Relaxed structures: amorphous Hf49Ta25Ti14Nb12 oxide

A learned potential made each cell by melting and quenching, and DFT then relaxed it at 0 K.

A cell of the glass, with its volume free (Hf15Nb4O68Ta8Ti4), relaxed in r2SCAN+rVV10:
99
Lattice="10.6245 0 0 0 10.6245 0 0 0 10.6245" pbc="T T T"
O 7.555 2.84 0.042
O 4.172 2.157 0.243
Hf 7.899 5.082 0.241
O 2.393 3.833 0.308
O 3.51 8.012 0.636
Ti 0.523 4.533 0.813
O 6.096 5.642 0.789
O 9.723 5.804 0.861
O 0.568 8.408 1.246
O 6.385 0.926 1.339
Ti 2.209 9.077 1.528
O 3.779 5.327 1.634
Hf 10 10.358 1.57
Ta 3.684 3.322 1.864
O 7.794 9.257 1.923
O 8.999 1.358 2.04
O 1.285 0.098 2.071
O 5.623 3.292 2.091
O 8.182 4.166 2.146
Ta 7.425 2.384 2.346
O 4.263 10.19 2.534
O 0.835 4.3 2.614
Ta 6.139 10.085 2.642
Nb 5.504 5.673 2.684
O 2.754 2.05 2.761
O 7.427 6.504 2.832
O 4.73 7.265 3.184
O 2.298 8.857 3.382
O 3.931 4.212 3.642
Hf 8.404 8.008 3.627
O 6.671 0.924 3.729
O 9.846 9.625 3.664
Hf 2.677 0.307 3.77
O 9.848 6.278 3.813
O 7.787 2.932 4.193
Hf 8.151 4.946 4.202
O 2.206 6.323 4.157
O 6.593 9.028 4.185
O 6.178 5.012 4.301
Nb 0.779 5.231 4.296
Hf 3.478 7.808 4.687
O 1.107 0.823 5.033
O 3.848 1.428 5.067
O 9.974 4.032 5.237
O 9.469 1.584 5.417
Hf 3.93 3.438 5.445
O 1.795 3.628 5.365
O 3.517 9.723 5.421
O 8.131 7.504 5.498
Ta 10.159 10.304 5.469
Hf 7.378 1.529 5.723
O 5.214 7.385 5.83
O 8.306 10.197 5.94
Ti 0.334 2.54 5.959
O 5.846 2.834 6.047
O 0.328 8.713 6.133
O 0.469 6.001 6.247
O 7.887 4.97 6.305
Hf 6.756 8.743 6.327
O 5.919 0.097 6.395
O 4.598 4.931 6.602
O 2.719 7.234 6.591
Ta 4.079 0.418 6.799
O 3.483 2.274 7.319
Hf 9.622 4.972 7.287
Ti 0.981 7.493 7.28
O 0.118 0.452 7.413
Hf 6.478 4.136 7.53
Ta 4.513 6.663 7.508
O 7.779 2.299 7.619
O 10.437 3.142 7.664
O 5.162 8.612 7.917
O 2.804 10.024 7.908
O 7.788 8.737 8.103
O 5.987 5.978 8.432
O 10.298 6.496 8.448
O 4.772 0.442 8.809
O 3.337 4.851 8.839
O 8.286 4.478 8.871
O 0.766 8.674 8.892
Nb 1.069 0.065 8.977
O 5.394 3.1 8.951
O 3.394 7.408 8.979
O 1.911 1.785 9.139
Ta 3.395 2.957 9.232
Hf 9.037 2.214 9.294
Ta 4.03 9.217 9.526
O 7.749 0.443 9.581
Nb 7.569 9.006 9.868
Hf 6.05 1.466 10.055
O 10.389 0.756 10.202
O 8.084 7.147 10.209
Hf 10.229 7.406 10.274
O 2.547 10.114 10.421
O 10.185 3.413 10.499
Hf 3.2 6.038 10.518
O 5.726 9.348 10.527
O 9.334 9.251 10.54
O 1.288 6.146 10.608

A cell of the glass, with its volume free (Hf16Nb4O70Ta8Ti4), relaxed in r2SCAN+rVV10:
102
Lattice="11.0615 0 0 0 11.0615 0 0 0 11.0615" pbc="T T T"
O 9.894 5.112 0.049
O 6.909 8.336 0.024
Hf 5.632 0.578 0.107
Ta 8.898 0.998 0.052
O 10.774 0.565 0.333
O 7.212 5.675 0.261
O 3.049 7.661 0.496
O 0.129 8.104 0.525
O 0.939 3.296 0.58
O 7.447 0.194 0.935
Nb 2.449 2.364 0.93
Nb 10.895 6.397 1.259
O 9.14 2.394 1.353
O 5.425 4.176 1.417
O 4.415 1.177 1.514
O 5.232 7.315 1.456
Hf 0.89 10.235 1.486
Ta 7.223 6.935 1.752
O 9.106 6.799 1.949
O 1.947 0.865 2.126
O 10.135 9.681 2.138
O 3.159 3.323 2.444
O 1.894 9.002 2.484
Hf 3.451 7.802 2.615
O 0.883 6.032 2.697
O 4.794 9.375 2.841
O 3.502 5.761 2.918
Ti 5.018 4.583 3.04
O 7.53 8.802 2.995
Ta 9.777 2.424 3.148
O 6.528 5.84 3.091
O 0.108 3.595 3.351
Hf 3.752 1.425 3.483
O 10.179 0.676 3.614
Ta 9.078 9.92 3.626
Hf 1.94 4.518 3.799
O 5.379 2.874 3.872
Ti 6.083 9.852 3.902
O 8.287 2.864 4.137
O 5.438 0.507 4.213
O 7.752 0.049 4.325
O 2.251 2.528 4.507
O 3.141 8.104 4.518
O 3.035 0.129 4.938
Hf 6.8 1.851 5.045
O 3.839 4.58 4.988
O 9.713 9.061 5.099
O 1.285 5.272 5.563
O 5.983 9.135 5.608
Hf 2.67 9.374 5.842
O 0.904 10.562 6.004
Hf 1.753 1.411 6.063
O 0.958 8.096 6.325
O 0.063 2.429 6.433
O 6.095 3.179 6.458
Nb 4.551 4.244 6.623
O 6.301 0.693 6.875
O 3.325 2.543 6.921
O 5.676 5.851 6.917
Ta 1.77 6.457 6.89
O 3.374 7.629 6.851
Hf 10.511 9.55 6.924
O 8.281 2.242 6.958
Ta 6.151 9.927 7.313
O 4.124 10.039 7.388
O 8.105 9.386 7.559
Ti 9.923 2.314 7.746
O 3.331 5.417 7.686
O 10.236 0.301 7.809
Ti 4.668 6.879 7.948
O 2.088 0.663 8.122
Hf 6.74 2.227 8.369
O 0.868 6.386 8.524
O 4.868 3.423 8.613
O 9.843 4.288 8.561
O 5.872 8.295 8.598
O 0.432 9.182 8.678
O 1.919 3.727 8.801
Ta 3.187 2.392 8.911
O 7.113 4.225 9.042
O 8.723 7.34 9.214
O 3.32 8.258 9.239
O 4.603 0.937 9.293
Hf 3.335 10.379 9.274
O 6.677 10.621 9.284
O 11.003 2.188 9.375
Hf 0.389 0.189 9.466
O 8.497 1.762 9.462
Ta 7.913 9.052 9.545
Hf 8.538 5.427 9.66
O 4.91 6.18 9.805
Hf 0.361 4.233 9.871
Hf 1.454 7.779 10.064
O 9.248 10.204 10.16
O 2.317 1.188 10.377
O 6.329 2.339 10.54
Hf 5.568 4.257 10.513
O 1.709 9.912 10.615
O 3.678 3.285 10.728
Nb 4.795 7.914 10.749
O 4.584 9.867 10.822
O 1.184 5.895 10.935

A cell of the glass, with its volume free (Hf15Nb4O70Ta8Ti5), relaxed in r2SCAN+rVV10:
102
Lattice="10.9001 0 0 0 10.9001 0 0 0 10.9001" pbc="T T T"
O 10.133 4.254 0.114
Hf 9.516 8.011 0.062
O 2.742 8.278 0.072
Nb 7.014 1.84 0.184
O 4.432 2.023 0.162
Hf 0.149 2.388 0.199
O 8.908 1.711 0.291
O 8.032 9.185 0.58
O 5.101 9.817 0.896
O 2.646 0.255 0.993
O 4.904 4.688 0.996
O 1.833 3.1 1.165
O 1.073 5.847 1.191
Ti 4.099 8.181 1.186
O 0.068 0.563 1.285
O 0.176 8.43 1.333
O 9.427 6.485 1.459
Ta 2.943 5.065 1.689
O 6.234 2.347 1.837
O 7.631 4.259 1.839
Ta 9.388 4.577 1.86
O 7.578 0.308 1.961
O 10.151 2.757 2.217
O 3.663 6.684 2.194
Hf 1.098 9.98 2.264
Ta 9.335 0.968 2.378
Hf 2.903 1.909 2.452
O 3.043 9.157 2.63
O 3.872 3.69 2.837
Hf 0.207 6.838 2.83
Hf 5.873 4.298 2.918
O 6.131 6.222 3.005
O 4.497 0.759 3.154
Nb 6.338 0.919 3.338
O 10.052 10.349 3.285
O 1.853 0.502 3.527
O 10.18 5.085 3.542
O 1.851 5.425 3.474
O 0.699 8.527 3.864
O 8.575 1.574 4.044
O 9.15 7.464 3.977
O 2.052 2.856 4.174
O 6.26 2.581 4.305
O 5.385 8.356 4.28
Nb 3.68 8.938 4.382
Hf 7.098 7.032 4.493
O 6.653 10.507 4.585
O 7.783 5.131 4.669
Hf 9.876 9.042 4.931
O 2.722 7.574 5.029
Ti 1.788 4.504 5.107
O 0.02 1.222 5.305
O 5.073 4.372 5.281
Hf 2.007 1.273 5.442
Ti 9.395 5.179 5.511
O 2.999 10.244 5.662
O 0.478 5.708 5.762
O 8.959 10.581 5.936
Ta 9.286 1.634 5.999
O 7.938 8.484 6.014
O 4.035 1.731 6.228
Ta 5.592 2.697 6.166
O 9.393 3.5 6.19
O 2.94 5.339 6.232
O 6.188 6.605 6.25
Ta 7.046 10.209 6.541
O 7.121 1.395 6.605
O 10.774 8.348 6.64
O 1.621 3.004 6.664
Hf 1.682 7.178 6.757
Ta 4.803 5.628 6.873
O 8.982 6.189 6.916
O 5.202 10.081 6.851
O 3.863 7.403 7.267
O 1.62 0.46 7.365
O 5.639 3.868 7.635
Ta 3.415 10.205 7.67
O 9.838 1.129 7.826
Hf 8.998 7.874 7.962
O 2.122 8.908 8.101
O 7.483 9.594 8.29
Ti 1.954 2.386 8.365
Ti 0.079 10.814 8.502
O 1.865 6.344 8.572
O 3.367 3.3 8.818
O 3.393 0.756 8.947
O 4.871 5.8 8.854
O 4.462 9.426 9.212
O 10.075 9.373 9.225
Hf 3.584 7.365 9.32
O 0.823 3.491 9.38
O 10.322 6.777 9.491
O 7.882 7.511 9.59
O 0.82 1.003 9.714
O 6.664 3.285 10.049
Hf 4.776 4.104 9.979
Hf 0.815 5.432 10.066
O 6.278 0.351 10.166
Hf 6.578 9.043 10.184
O 2.932 5.333 10.594
Nb 4.119 0.243 10.709
O 5.223 7.517 10.743

A cell of the glass, with its volume free (Hf16Nb3O67Ta7Ti5), relaxed in r2SCAN+rVV10:
98
Lattice="10.7893 0 0 0 10.7893 0 0 0 10.7893" pbc="T T T"
O 5.34 0.221 0.029
O 6.624 3.834 0.071
O 3.859 4.107 0.079
Nb 6.413 1.701 0.21
O 0.794 3.148 0.265
O 2.895 10.32 0.278
Ti 3.371 6.108 0.366
O 10.335 9.045 0.486
O 8.008 0.9 0.631
Ta 8.218 4.87 0.593
O 7.848 8.876 0.883
O 10.71 0.862 1.223
Ti 9.297 10.341 1.228
O 2.663 1.646 1.31
Ta 6.226 7.879 1.308
O 4.775 9.077 1.303
O 5.227 2.21 1.572
O 8.936 3.442 1.562
O 2.262 5.338 1.573
O 4.796 6.39 1.581
Hf 4.144 0.236 1.948
Hf 3.463 3.342 1.943
Hf 10.729 2.74 2.129
O 8.134 6 2.106
O 10.498 4.993 2.919
O 9.095 10.072 2.99
O 1.684 3.301 3.063
O 5.796 10.757 3.054
O 6.214 7.833 3.152
O 2.885 10.079 3.255
O 3.786 4.695 3.499
Hf 1.539 5.3 3.551
O 4.005 1.951 3.722
O 2.486 7.081 3.696
O 10.315 1.812 3.925
Hf 4.927 6.454 3.926
O 6.495 2.926 3.976
Hf 8.888 5.706 3.979
O 6.775 5.555 4.125
Ta 2.321 8.843 4.447
O 0.42 9.03 4.408
Hf 6.018 1.055 4.585
O 8.714 3.788 4.611
Ti 9.448 9.415 4.62
O 8.81 7.713 4.724
O 8.029 0.628 5.123
Hf 3.643 3.324 5.138
O 4.223 8.111 5.073
Nb 9.308 2.037 5.424
Ta 6.662 4.071 5.418
O 10.662 6.061 5.412
O 1.975 4.503 5.46
O 4.943 5.038 5.621
O 5.037 0.075 6.108
O 5.293 2.56 6.105
O 2.515 9.527 6.222
O 8.091 5.605 6.29
O 2.687 1.922 6.359
O 10.494 0.787 6.583
O 9.529 9.259 6.586
O 7.717 2.851 6.682
O 10.261 3.292 6.752
Ti 0.942 5.278 6.789
Hf 9.367 7.213 6.804
Ta 4.399 9.178 6.766
O 5.902 8.066 7.029
O 1.766 6.8 7.288
Hf 1.07 2.102 7.55
Hf 4.285 1.547 7.72
Hf 8.616 4.254 7.786
O 4.018 3.639 8.001
O 10.172 5.616 7.959
O 1.305 4.004 8.246
Nb 10.32 10.156 8.201
O 6.65 4.912 8.344
O 3.581 8.276 8.345
O 8.158 7.392 8.406
O 4.476 10.446 8.446
O 10.58 8.044 8.549
Hf 6.198 6.991 8.669
O 2.567 1.585 8.943
O 0.015 1.132 9.044
Ta 1.803 7.831 8.954
O 5.749 2.176 9.149
O 1.325 9.795 9.072
O 8.889 9.933 9.241
Ta 5.117 4.134 9.365
O 4.586 6.007 9.495
O 9.097 3.919 9.691
Hf 0.288 4.654 9.894
O 1.614 6.149 9.889
O 5.786 8.427 9.981
Ti 4.224 9.431 10.099
Hf 9.008 7.897 10.253
Hf 1.52 0.882 10.571
O 7.198 6.563 10.641
O 2.98 7.901 10.621
O 9.786 6.057 10.785

A cell of the glass, with its volume free (Hf15Nb4O68Ta8Ti4), relaxed in r2SCAN+rVV10:
99
Lattice="10.8016 0 0 0 10.8016 0 0 0 10.8016" pbc="T T T"
O 3.486 0.93 0.016
O 2.072 6.724 0.285
O 4.415 3.419 0.439
O 4.788 7.242 0.612
Hf 9.025 5.649 0.665
O 6.962 5.079 0.857
O 9.789 9.714 0.935
Hf 7.922 10.55 0.859
Ta 4.771 1.612 1.183
O 10.575 6.769 1.209
O 10.287 4.141 1.286
O 0.212 1.251 1.418
O 2.188 4.15 1.422
Nb 0.627 10.344 1.424
O 5.765 10.752 1.514
Nb 1.063 5.577 1.891
Hf 5.215 8.795 1.94
O 7.321 8.818 1.892
O 3.056 8.962 1.924
O 8.045 0.995 2.328
O 5.939 2.728 2.582
O 3.623 1.691 2.701
O 8.579 5.973 2.73
Hf 6.715 4.649 2.824
O 6.188 6.87 2.826
O 2.034 6.62 3.136
O 0.868 9.881 3.328
O 8.298 3.422 3.483
Nb 8.027 7.775 3.524
O 0.371 4.883 3.67
O 9.112 9.242 3.687
O 4.861 4.896 3.77
O 4.631 8.461 3.837
Ta 7.385 1.655 3.967
Hf 2.532 8.564 4.048
Hf 4.387 2.793 4.187
O 5.785 0.598 4.445
Hf 9.312 4.894 4.554
Ta 5.243 6.666 4.617
Ti 10.259 10.519 4.624
O 7.186 5.427 4.732
O 8.607 0.693 4.922
O 9.305 6.996 4.939
O 2.811 3.821 5.038
O 6.866 8.024 5.017
O 6.288 2.985 5.135
Hf 1.752 5.568 5.123
O 3.435 6.805 5.165
O 3.06 9.948 5.316
O 0.189 1.263 5.406
O 1.157 7.635 5.437
O 3.908 1.821 5.921
Hf 4.676 10.753 6.04
O 10.692 5.406 6.1
O 10.593 9.618 6.099
O 8.77 3.796 6.21
O 5.636 6.218 6.467
Ta 10.319 7.62 6.488
Hf 6.734 4.375 6.575
Ti 3.106 3.243 6.945
O 5.573 9.157 6.976
Hf 6.983 7.648 7.146
O 2.209 4.981 7.151
O 8.778 8.429 7.24
Ta 10.705 1.159 7.273
O 4.833 3.839 7.276
O 1.792 1.903 7.466
O 8.06 5.855 7.461
O 8.864 0.721 7.659
O 5.993 0.633 7.812
Hf 9.691 4.721 7.852
O 0.038 6.67 8.147
O 7.133 3.073 8.238
O 3.702 10.567 8.177
O 10.31 2.785 8.279
O 0.726 10.774 8.482
Ta 7.495 1.276 8.84
Ti 5.452 9.779 8.833
O 3.515 2.506 8.886
Hf 1.963 6.047 8.898
O 2.846 7.869 8.905
O 6.123 7.943 8.986
Ta 2.411 0.794 9.108
O 6.106 5.318 9.11
Hf 5.27 3.495 9.332
O 3.521 4.932 9.531
O 0.978 4.542 9.835
O 9.135 4.468 9.809
O 7.085 10.3 9.77
O 1.355 2.125 10.202
O 8.818 1.408 10.391
O 6.156 1.912 10.352
Nb 6.3 6.572 10.401
Hf 10.308 2.843 10.54
Ti 2.578 3.621 10.51
O 8.054 7.153 10.518
O 4.587 9.42 10.456
O 1.717 9.889 10.625
Ta 2.96 8.361 10.719

A cell of the glass, with its volume free (Hf15Nb4O68Ta8Ti4), relaxed in r2SCAN+rVV10:
99
Lattice="10.7174 0 0 0 10.7174 0 0 0 10.7174" pbc="T T T"
O 10.335 1.213 0.183
Ti 4.971 2.358 0.519
Nb 2.259 4.79 0.635
Hf 8.399 0.924 0.665
O 6.166 6.48 0.684
O 8.317 3.307 0.758
O 3.196 2.833 0.973
Hf 1.469 1.585 1.058
O 6.442 1.474 1.257
O 0.825 3.561 1.253
O 4.697 8.923 1.384
O 3.764 5.419 1.496
O 8.93 7.783 1.468
O 6.091 4.017 1.563
O 2.259 0.002 1.996
O 1.164 5.58 2.237
O 7.582 10.046 2.189
O 10.238 10.254 2.534
Ti 7.851 3.389 2.58
O 2.452 8.081 2.597
O 8.506 1.579 2.692
Hf 5.385 5.608 2.734
Nb 3.586 9.685 2.717
O 4.728 0.532 2.789
O 0.674 1.892 3.006
Ta 8.935 8.871 2.957
Nb 6.584 0.818 3.16
Nb 0.598 3.897 3.27
O 9.442 3.936 3.331
O 7.336 5.254 3.401
O 5.437 7.423 3.484
Ta 1.323 6.956 3.559
O 10.509 7.921 3.651
O 6.553 2.523 3.836
O 2.238 3.772 4.111
Ta 10.702 0.475 4.197
O 4.625 4.631 4.303
O 7.995 7.911 4.464
O 3.934 9.38 4.622
O 0.359 5.452 4.653
O 9.248 10.099 4.842
O 6.271 10.476 4.767
O 1.382 10.274 4.942
O 3.51 1.805 5.059
Ti 7.968 5.741 5.063
O 2.362 6.997 5.136
Hf 5.898 8.367 5.143
O 10.285 2.034 5.368
Ta 3.669 3.628 5.538
O 8.33 4.194 5.931
Hf 4.895 0.739 5.958
O 6.526 6.385 5.977
Hf 2.409 8.855 6.197
O 9.283 6.529 6.34
O 0.422 8.17 6.278
Hf 9.146 8.636 6.341
O 5.372 2.66 6.503
O 2.028 4.222 6.595
Hf 0.781 6.102 6.581
O 4.599 7.884 6.647
O 7.143 9.122 6.709
Ta 9.383 2.783 6.866
O 3.595 10.331 6.918
O 7.983 1.574 6.952
O 4.346 4.841 7.037
O 10.455 4.464 7.51
Ta 5.196 6.31 7.591
O 2.334 7.125 7.612
O 9.467 10.154 7.715
O 5.687 0.487 7.922
O 2.964 2.014 7.918
O 0.052 1.943 8.098
Ti 1.622 3.141 8.085
O 1.588 9.657 8.147
Hf 6.526 2.402 8.19
Hf 8.85 5.664 8.218
O 8.483 7.869 8.445
O 8.19 3.654 8.538
Hf 7.475 10.052 8.493
O 6.763 5.694 8.562
O 0.06 6.803 8.726
Hf 3.405 0.137 8.865
Hf 0.018 0.034 9.199
O 4.407 6.6 9.307
Ta 1.781 7.847 9.287
O 7.54 1.162 9.542
O 2.028 4.109 9.568
O 6.274 8.882 9.661
O 5.668 3.392 9.791
O 3.426 8.892 9.769
O 1.834 0.774 9.95
O 8.795 5.849 10.241
Hf 9.42 7.85 10.226
O 8.827 9.88 10.225
O 4.537 0.947 10.3
O 0.444 8.914 10.261
Hf 7.089 4.722 10.575
Ta 5.098 7.879 10.594
O 1.963 6.568 10.656
